Relaxed point defects in Bi4Si3O12 (I-43d)

Each is one defect in a periodic cell, named by the atoms that it adds and removes. Nearby atoms may have rearranged, and its site needn't be the most stable one. Unless it was free, the lattice is the bulk crystal's, which may come from another functional.

Si in place of one Bi atom (Bi15O48Si13, charge +1), loosely relaxed in r2SCAN:
76
Lattice="0 0 -10.3084 0 10.3084 0 10.3084 0 0" pbc="T T T"
O 1.219 7.2 -9.932
O 9.022 8.311 -9.916
O 9.035 2.18 -9.742
O 1.481 2.788 -9.688
Bi 9.371 4.301 -9.52
O 7.193 0.381 -9.095
O 3.107 4.738 -9.086
O 7.324 4.555 -8.972
Si 10.301 7.803 -9.026
Si 1.453 1.446 -8.863
O 2.798 0.628 -8.828
Bi 3.399 6.893 -8.63
Bi 6.898 8.58 -8.641
O 4.684 9.122 -8.485
O 5.513 6.364 -8.39
O 9.74 6.546 -8.132
O 0.572 9.044 -8.136
Si 6.433 5.186 -7.746
Si 3.873 10.262 -7.686
O 0.628 1.481 -7.52
O 9.656 3.821 -7.335
O 4.743 1.225 -7.2
O 5.581 3.947 -7.107
Bi 6.897 1.68 -6.911
Bi 3.493 3.492 -6.819
O 7.331 5.835 -6.553
O 2.977 9.66 -6.487
Si 10.264 2.622 -6.443
O 3.207 5.578 -6.362
O 7.066 9.887 -6.391
Bi 9.445 6.012 -6.049
Bi 0.793 9.37 -6.013
O 1.344 7.324 -5.761
O 8.966 8.152 -5.791
O 9.127 1.82 -5.629
O 1.227 3.107 -5.572
Si 7.712 9.011 -5.172
Si 2.565 6.432 -5.125
O 6.365 1.918 -4.796
O 3.95 3.205 -4.732
O 3.758 7.328 -4.474
O 6.51 8.106 -4.549
Bi 6.005 6.004 -4.307
Bi 4.263 9.441 -4.299
O 8.341 9.893 -3.952
Si 5.186 2.564 -3.878
O 1.918 5.513 -3.948
O 8.107 5.759 -3.804
O 2.18 9.742 -3.767
Bi 8.581 1.67 -3.414
Bi 1.68 3.401 -3.418
O 9.888 3.919 -3.246
O 0.382 1.221 -3.109
O 4.549 1.34 -2.988
O 5.835 3.757 -2.981
Si 9.011 5.137 -2.6
Si 1.286 10.3 -2.508
O 5.763 6.508 -2.205
O 4.517 8.963 -2.159
O 9.891 6.358 -1.969
O 0.396 9.02 -2.005
Bi 1.669 6.896 -1.732
Bi 8.572 8.57 -1.74
O 8.308 0.395 -1.291
O 2.177 0.567 -1.265
O 8.15 4.519 -1.347
Si 5.138 7.71 -1.3
O 1.822 4.682 -1.188
Bi 4.303 0.792 -0.94
Bi 6.01 4.263 -0.869
O 3.821 2.975 -0.654
O 6.541 2.177 -0.578
O 3.921 7.061 -0.423
O 6.359 8.34 -0.419
Si 7.799 1.285 -0.013
Si 2.622 3.869 -0.049

Bi in place of one O atom (Bi17O47Si12, charge +1), loosely relaxed in r2SCAN:
76
Lattice="0 0 -10.3084 0 10.3084 0 10.3084 0 0" pbc="T T T"
Si 7.707 1.3 -10.227
Bi 1.389 9.772 -10.05
O 1.159 3.229 -9.92
O 1.063 6.756 -9.875
O 9.231 8.418 -9.9
O 8.791 2.231 -9.48
Bi 9.317 4.318 -9.474
O 3.453 10.158 -9.272
O 6.983 0.366 -9.085
O 3.195 4.756 -9.064
O 7.217 4.602 -8.966
Si 10.234 7.516 -8.972
Bi 3.386 6.864 -8.541
O 5.481 6.382 -8.356
Bi 6.86 8.568 -8.441
Bi 1.375 1.724 -8.307
O 9.407 6.473 -8.083
O 0.752 8.596 -8.047
Si 6.417 5.226 -7.697
Si 3.983 10.23 -7.715
O 4.884 8.884 -7.568
O 4.779 1.297 -7.337
O 9.438 3.928 -7.203
Bi 6.909 1.759 -6.953
O 5.642 3.982 -6.989
Bi 3.537 3.527 -6.805
O 2.711 10.163 -6.695
O 7.253 5.941 -6.483
Si 10.176 2.737 -6.382
O 3.19 5.689 -6.365
O 7.201 9.962 -6.357
Bi 0.771 9.401 -5.956
Bi 9.343 6.008 -5.925
O 1.336 7.396 -5.654
O 8.956 8.168 -5.634
O 9.082 1.888 -5.549
O 1.157 3.276 -5.547
Si 2.567 6.496 -5.092
Si 7.707 9.071 -5.092
O 6.389 2.046 -4.825
O 3.913 3.258 -4.666
O 6.456 8.181 -4.519
O 3.772 7.363 -4.42
Bi 4.348 9.465 -4.295
Bi 5.946 6.038 -4.245
O 2.118 9.697 -3.958
Si 5.191 2.616 -3.879
O 1.938 5.569 -3.91
O 8.067 5.759 -3.79
O 8.252 9.95 -3.827
Bi 8.545 1.768 -3.407
Bi 1.707 3.439 -3.419
O 0.383 1.288 -3.31
O 9.874 3.953 -3.171
O 4.621 1.331 -3.053
O 5.807 3.805 -2.948
Si 1.265 0.056 -2.743
Si 8.978 5.173 -2.562
O 4.595 8.997 -2.205
O 5.765 6.543 -2.112
O 0.324 9.209 -2.059
O 9.876 6.404 -1.991
Bi 1.7 6.833 -1.739
Bi 8.521 8.655 -1.674
O 2.255 0.589 -1.544
O 2.229 4.806 -1.357
O 8.095 4.575 -1.318
Si 5.121 7.771 -1.242
O 8.376 0.447 -1.144
Bi 4.5 0.889 -0.914
Bi 5.965 4.333 -0.817
O 6.512 2.199 -0.617
O 3.766 2.914 -0.496
O 3.841 7.216 -0.396
O 6.291 8.396 -0.29
Si 2.58 3.929 -0.028

Bi in place of one O atom (Bi17O47Si12, charge +3), loosely relaxed in r2SCAN:
76
Lattice="0 0 -10.3084 0 10.3084 0 10.3084 0 0" pbc="T T T"
Si 2.614 3.908 -10.253
Si 7.684 1.332 -10.25
O 1.206 7.133 -9.828
O 9.099 8.404 -9.838
O 8.834 2.371 -9.668
O 1.36 3.027 -9.634
Bi 9.404 4.618 -9.285
O 7.199 0.391 -9.023
O 3.25 4.787 -9.045
O 7.328 4.746 -8.914
Si 0.004 7.795 -8.943
O 2.853 0.669 -8.756
Bi 0.725 0.868 -8.687
Bi 3.422 6.94 -8.537
Bi 6.841 8.542 -8.548
O 4.73 9.146 -8.41
O 5.521 6.472 -8.172
O 9.671 6.586 -8.027
O 0.597 8.997 -7.985
Si 3.854 10.294 -7.656
Si 6.444 5.244 -7.635
O 9.686 3.828 -7.254
O 4.759 1.216 -7.075
O 5.616 3.946 -7.096
Bi 6.857 1.652 -6.97
Bi 3.521 3.464 -6.968
Si 0.005 2.546 -6.489
O 3.198 5.544 -6.388
O 7.358 5.815 -6.413
O 3.025 9.619 -6.424
O 7.098 9.852 -6.361
Bi 9.448 6.035 -5.842
Bi 0.942 9.371 -5.757
O 9.145 1.736 -5.704
O 1.386 7.315 -5.697
O 1.299 2.958 -5.618
O 9.024 8.152 -5.568
Si 2.632 6.409 -5.139
Si 7.692 8.984 -5.114
O 6.375 1.932 -4.771
O 3.975 3.235 -4.745
O 3.844 7.262 -4.476
O 6.498 8.044 -4.529
Bi 4.415 9.361 -4.261
Bi 6.021 5.928 -4.244
O 1.954 5.485 -3.971
Si 5.168 2.552 -3.841
O 8.182 5.606 -3.771
O 2.219 9.573 -3.781
O 8.138 9.923 -3.85
Bi 8.391 1.697 -3.663
Bi 1.949 3.417 -3.574
O 0.294 1.036 -3.232
O 4.518 1.347 -2.957
O 10.03 3.844 -2.975
O 5.832 3.735 -2.938
Si 1.293 10.197 -2.611
Si 9.055 5.093 -2.49
O 5.812 6.467 -2.121
O 4.544 8.922 -2.139
O 9.869 6.378 -1.882
O 0.456 8.991 -1.919
Bi 1.717 6.855 -1.639
Bi 8.62 8.585 -1.634
O 2.072 0.765 -1.458
O 8.166 4.454 -1.274
O 1.952 4.717 -1.196
Si 5.175 7.704 -1.246
O 8.521 0.559 -1.145
Bi 0.112 2.159 -1.101
Bi 4.237 0.873 -0.84
Bi 6.01 4.286 -0.834
O 6.397 2.098 -0.567
O 3.799 2.984 -0.573
O 6.409 8.345 -0.375
O 3.954 7.088 -0.348

Bi in place of one O atom (Bi17O47Si12, charge +5), loosely relaxed in r2SCAN:
76
Lattice="0 0 -10.3084 0 10.3084 0 10.3084 0 0" pbc="T T T"
Bi 0.147 0.029 -10.293
Si 7.659 1.28 -10.192
Si 2.627 3.869 -10.245
O 9.266 8.422 -9.96
O 1.25 7.054 -9.93
O 8.94 2.092 -9.546
O 1.449 3.04 -9.407
Bi 9.486 4.241 -9.29
O 3.355 4.781 -9.097
O 6.953 0.449 -8.998
O 7.4 4.608 -8.978
Si 0.071 7.653 -8.984
O 3.096 0.854 -8.881
Bi 3.437 6.929 -8.664
O 5.575 6.457 -8.484
Bi 6.795 8.604 -8.479
O 9.677 6.463 -8.16
O 0.631 8.932 -8.11
O 4.708 9.117 -8.105
Bi 1.389 1.602 -7.795
Si 6.516 5.319 -7.797
Si 3.977 0.177 -7.645
O 4.909 1.369 -7.061
Bi 3.721 3.61 -6.96
O 5.734 4.085 -7.035
O 9.583 3.839 -6.911
Bi 7.035 1.733 -6.804
O 7.322 6.099 -6.619
O 2.775 10.291 -6.53
O 3.338 5.641 -6.393
O 7.174 9.946 -6.321
Bi 9.37 6.147 -5.979
O 1.429 7.318 -5.753
Bi 0.807 9.321 -5.825
O 1.301 2.842 -5.564
O 9.014 8.259 -5.56
Si 9.993 3.123 -5.504
O 9.09 1.79 -5.341
Si 2.652 6.419 -5.132
Si 7.671 9.05 -5.064
O 3.981 3.216 -4.788
O 6.413 1.867 -4.652
O 6.411 8.137 -4.593
O 3.79 7.332 -4.412
Bi 5.912 6.013 -4.345
Bi 4.35 9.433 -4.254
O 9.839 3.949 -3.99
O 2.077 5.405 -3.983
Si 5.179 2.553 -3.853
O 8.039 5.784 -3.94
O 2.095 9.55 -3.825
O 8.129 9.826 -3.678
Bi 2.106 3.291 -3.496
Bi 8.456 1.597 -3.237
O 0.378 1.23 -3.118
O 4.356 1.433 -2.982
O 5.747 3.821 -3.01
Si 9.033 5.044 -2.896
Si 1.278 10.277 -2.641
O 9.946 6.243 -2.263
O 5.903 6.555 -2.197
O 4.671 9.021 -2.196
O 0.28 9.165 -1.875
Bi 1.738 6.71 -1.761
Bi 8.379 8.325 -1.778
O 8.336 4.237 -1.662
O 2.137 0.458 -1.333
Si 5.197 7.742 -1.31
O 1.862 4.649 -1.157
O 8.456 0.272 -0.975
Bi 6.177 4.277 -0.962
Bi 4.259 0.885 -0.839
O 6.566 2.107 -0.744
O 3.795 2.988 -0.647
O 3.93 7.149 -0.48
O 6.426 8.346 -0.379

Bi in place of one O atom (Bi17O47Si12, charge -1), loosely relaxed in r2SCAN:
76
Lattice="0 0 -10.3084 0 10.3084 0 10.3084 0 0" pbc="T T T"
Si 7.742 1.253 -10.289
O 1.23 2.887 -10.122
O 1.283 7.202 -9.996
O 9.141 8.353 -9.974
Bi 0.872 0.77 -9.565
O 8.919 2.123 -9.574
Bi 9.395 4.271 -9.45
O 3.054 0.206 -9.154
O 7.078 0.297 -9.158
O 2.822 4.776 -9.08
Si 0.054 7.739 -9.076
O 7.297 4.561 -9.02
Bi 3.393 6.866 -8.594
Bi 6.99 8.515 -8.62
O 5.376 6.037 -8.422
O 4.889 8.89 -8.387
O 9.777 6.478 -8.232
O 0.571 8.926 -8.096
Si 3.948 10.109 -7.827
Si 6.568 5.196 -7.697
O 4.775 1.104 -7.291
O 9.181 3.974 -7.242
Bi 3.837 3.528 -7.073
Bi 1.539 1.72 -6.924
Bi 6.898 1.67 -6.832
O 6.093 3.987 -6.706
O 7.338 6.257 -6.729
O 3.148 9.372 -6.594
O 3.369 5.541 -6.361
O 7.114 9.821 -6.379
Si 9.918 3.051 -6.129
Bi 9.462 6.119 -6.046
Bi 0.974 9.312 -5.922
O 1.426 7.14 -5.807
O 9.049 8.242 -5.599
O 8.807 2.105 -5.419
O 0.372 4.051 -5.106
Si 2.702 6.386 -5.149
Si 7.734 9.038 -5.096
O 3.923 3.199 -4.874
O 6.231 1.766 -4.763
O 3.881 7.351 -4.55
O 6.576 8.094 -4.437
Bi 6.059 5.954 -4.341
Bi 4.389 9.461 -4.332
Si 5.08 2.561 -3.921
O 8.229 9.981 -3.86
O 8.181 5.544 -3.822
O 2.198 5.564 -3.838
O 2.249 9.7 -3.833
Bi 1.641 3.509 -3.385
O 0.338 1.178 -3.28
Bi 8.506 1.726 -3.255
O 4.406 1.41 -2.984
O 5.775 3.755 -3.026
Si 1.304 0.022 -2.649
O 9.925 3.8 -2.595
Si 9.039 5.16 -2.482
O 5.719 6.44 -2.237
O 4.599 8.939 -2.188
O 9.988 6.432 -2.089
O 0.435 9.083 -2.056
Bi 1.836 6.931 -1.784
Bi 8.641 8.555 -1.774
O 2.208 0.639 -1.442
O 2.14 4.772 -1.359
Si 5.19 7.686 -1.316
O 8.41 0.385 -1.202
O 8.066 4.842 -1.208
Bi 4.303 0.826 -0.872
Bi 5.964 4.317 -0.861
O 6.599 2.2 -0.66
O 3.847 2.953 -0.409
O 3.965 7.084 -0.417
O 6.458 8.208 -0.438
Si 2.511 3.839 -0.063

Bi in place of one O atom (Bi17O47Si12, charge +2, atomic moments summing to 0.7 μB), loosely relaxed in r2SCAN:
76
Lattice="0 0 -10.3084 0 10.3084 0 10.3084 0 0" pbc="T T T"
Si 7.688 1.372 -10.302
Si 2.526 3.837 -10.256
Bi 2.004 9.477 -10.185
O 1.087 7.139 -9.924
O 9.023 8.435 -9.8
O 8.815 2.349 -9.616
O 1.266 3.048 -9.587
Bi 9.375 4.529 -9.445
O 7.067 0.47 -9.097
O 3.19 4.734 -9.064
O 7.286 4.705 -8.969
Si 10.211 7.73 -8.937
Bi 0.385 1.25 -8.811
O 2.787 0.717 -8.659
Bi 3.438 6.8 -8.531
Bi 6.806 8.655 -8.548
O 4.678 9.193 -8.378
O 5.514 6.463 -8.213
O 9.586 6.517 -8.07
O 0.657 8.87 -8.025
Si 6.423 5.216 -7.682
Si 3.847 0.044 -7.591
O 9.59 3.911 -7.279
O 5.557 3.956 -7.121
O 4.755 1.258 -7.002
Bi 6.878 1.781 -6.875
Bi 3.459 3.426 -6.865
Si 10.246 2.674 -6.441
O 3.165 5.557 -6.36
O 7.315 5.799 -6.45
O 3.018 9.642 -6.381
O 7.131 9.965 -6.349
Bi 9.4 6.018 -5.904
Bi 0.889 9.36 -5.848
O 8.978 8.173 -5.684
O 9.099 1.89 -5.6
O 1.234 3.133 -5.58
O 1.337 7.31 -5.65
Si 2.592 6.416 -5.102
Si 7.719 9.057 -5.122
O 6.457 2.136 -4.771
O 3.916 3.185 -4.736
O 6.48 8.15 -4.559
O 3.8 7.302 -4.468
Bi 5.99 6.018 -4.306
Bi 4.334 9.403 -4.269
Si 5.196 2.656 -3.879
O 1.992 5.499 -3.881
O 8.284 9.936 -3.862
O 8.108 5.752 -3.813
O 2.139 9.605 -3.84
Bi 8.553 1.749 -3.45
Bi 1.704 3.349 -3.428
O 0.391 1.214 -3.307
O 9.9 3.931 -3.211
O 4.703 1.369 -2.995
O 5.727 3.887 -2.955
Si 1.292 0.036 -2.663
Si 9.008 5.156 -2.591
O 5.849 6.555 -2.167
O 4.486 8.938 -2.124
O 9.913 6.392 -2.019
O 0.458 9.169 -1.874
Bi 1.717 6.706 -1.829
Bi 8.578 8.666 -1.637
O 2.299 0.697 -1.547
O 8.122 4.593 -1.336
Si 5.16 7.73 -1.256
O 8.366 0.492 -1.185
O 1.867 4.681 -1.189
Bi 4.517 1.008 -0.927
Bi 5.983 4.453 -0.866
O 6.478 2.251 -0.659
O 3.759 2.991 -0.594
O 4.005 6.971 -0.374
O 6.369 8.403 -0.378

Bi in place of one O atom (Bi17O47Si12, charge +4, atomic moments summing to 0.8 μB), loosely relaxed in r2SCAN:
76
Lattice="0 0 -10.3084 0 10.3084 0 10.3084 0 0" pbc="T T T"
Bi 0.222 0.045 -10.194
Si 7.676 1.254 -10.195
O 1.216 6.957 -9.984
O 9.254 8.393 -9.95
O 1.387 2.955 -9.701
O 8.926 2.097 -9.544
Bi 9.469 4.236 -9.319
O 3.215 4.765 -9.074
O 6.98 0.408 -9.007
O 7.401 4.615 -8.976
Si 0.075 7.599 -9.026
O 3.028 0.678 -8.924
Bi 3.413 6.914 -8.661
O 5.538 6.391 -8.482
Bi 6.814 8.571 -8.495
O 0.706 8.862 -8.19
O 4.74 9.072 -8.166
O 9.705 6.435 -8.149
Bi 1.446 1.784 -7.888
Si 6.536 5.317 -7.773
Si 3.961 0.104 -7.681
O 4.877 1.351 -7.167
O 5.828 4.082 -6.958
Bi 3.757 3.641 -6.898
O 9.622 3.838 -6.893
Bi 7.009 1.717 -6.817
O 7.345 6.169 -6.649
O 2.902 10.091 -6.476
O 3.347 5.716 -6.382
O 7.157 9.929 -6.332
Bi 9.387 6.179 -5.963
Bi 0.861 9.399 -5.93
O 1.401 7.365 -5.736
O 9.023 8.283 -5.573
Si 9.982 3.137 -5.462
O 1.278 2.873 -5.433
O 9.054 1.817 -5.31
Si 2.631 6.468 -5.128
Si 7.672 9.052 -5.068
O 6.352 1.83 -4.687
O 3.973 3.252 -4.708
O 6.407 8.145 -4.591
O 3.755 7.371 -4.37
Bi 5.901 6.042 -4.328
Bi 4.32 9.481 -4.256
O 9.769 3.966 -3.954
O 2.043 5.435 -4.004
O 8.019 5.839 -3.897
O 2.061 9.647 -3.858
Si 5.182 2.545 -3.825
O 8.123 9.839 -3.686
Bi 2.091 3.329 -3.459
Bi 8.434 1.605 -3.214
O 0.315 1.245 -3.029
O 5.831 3.784 -3
O 4.378 1.422 -2.947
Si 9.015 5.073 -2.869
Si 1.242 10.288 -2.625
O 9.968 6.249 -2.262
O 5.835 6.533 -2.195
O 4.646 9.026 -2.177
O 0.306 9.129 -1.869
Bi 1.757 6.758 -1.806
Bi 8.428 8.363 -1.766
O 8.338 4.292 -1.602
O 2.139 0.448 -1.33
O 1.992 4.691 -1.265
Si 5.181 7.745 -1.305
O 8.48 0.261 -0.972
Bi 6.157 4.253 -0.939
Bi 4.258 0.855 -0.811
O 6.576 2.093 -0.728
O 3.865 2.994 -0.602
O 3.914 7.157 -0.469
O 6.424 8.324 -0.385
Si 2.63 3.872 -0.001

Bi in place of one O atom (Bi17O47Si12, charge -2, atomic moments summing to 0.7 μB), loosely relaxed in r2SCAN:
76
Lattice="0 0 -10.3084 0 10.3084 0 10.3084 0 0" pbc="T T T"
Si 7.722 1.254 -10.299
O 1.215 2.87 -10.115
O 1.28 7.179 -10.042
O 9.149 8.335 -9.98
Bi 0.834 0.725 -9.557
O 8.918 2.104 -9.597
Bi 9.395 4.25 -9.459
O 7.03 0.325 -9.164
O 3.043 0.133 -9.131
O 2.813 4.76 -9.085
Si 0.068 7.704 -9.099
O 7.283 4.481 -8.976
Bi 3.42 6.867 -8.585
Bi 7.008 8.537 -8.59
O 5.395 6.023 -8.495
O 4.895 8.844 -8.344
O 9.818 6.438 -8.248
O 0.596 8.875 -8.113
Si 3.921 10.046 -7.792
Si 6.563 5.213 -7.686
O 4.722 1.002 -7.16
O 9.202 3.965 -7.25
Bi 3.805 3.586 -7.108
Bi 1.547 1.712 -6.946
Bi 6.807 1.739 -6.843
O 7.371 6.356 -6.847
O 3.109 9.265 -6.591
O 6.154 4.135 -6.533
O 3.542 5.74 -6.378
O 7.133 9.867 -6.401
Si 9.928 3.024 -6.146
Bi 9.456 6.119 -6.063
Bi 0.953 9.304 -5.921
O 1.393 7.1 -5.784
O 9.034 8.241 -5.623
O 8.805 2.086 -5.445
Si 2.728 6.425 -5.152
O 0.37 4.032 -5.121
Si 7.722 9.049 -5.124
O 3.925 3.203 -4.787
O 6.252 1.797 -4.739
O 6.551 8.099 -4.497
O 3.816 7.403 -4.417
Bi 6.031 5.929 -4.331
Bi 4.394 9.474 -4.322
Si 5.099 2.574 -3.874
O 2.249 5.523 -3.879
O 8.213 9.97 -3.866
O 8.156 5.535 -3.823
O 2.253 9.745 -3.847
Bi 1.658 3.5 -3.42
O 0.327 1.176 -3.284
Bi 8.498 1.727 -3.294
O 5.81 3.77 -2.989
O 4.479 1.387 -2.944
Si 1.301 0.03 -2.654
O 9.904 3.793 -2.617
Si 9.028 5.154 -2.487
O 5.752 6.459 -2.23
O 4.646 8.976 -2.18
O 9.982 6.433 -2.128
O 0.435 9.083 -2.072
Bi 1.845 6.911 -1.816
Bi 8.635 8.554 -1.78
O 2.219 0.639 -1.457
O 2.112 4.768 -1.364
Si 5.205 7.7 -1.319
O 8.375 0.372 -1.208
O 8.066 4.863 -1.192
Bi 4.297 0.825 -0.846
Bi 5.958 4.334 -0.799
O 6.594 2.215 -0.672
O 3.821 2.958 -0.473
O 3.958 7.106 -0.449
O 6.463 8.216 -0.42
Si 2.491 3.826 -0.072
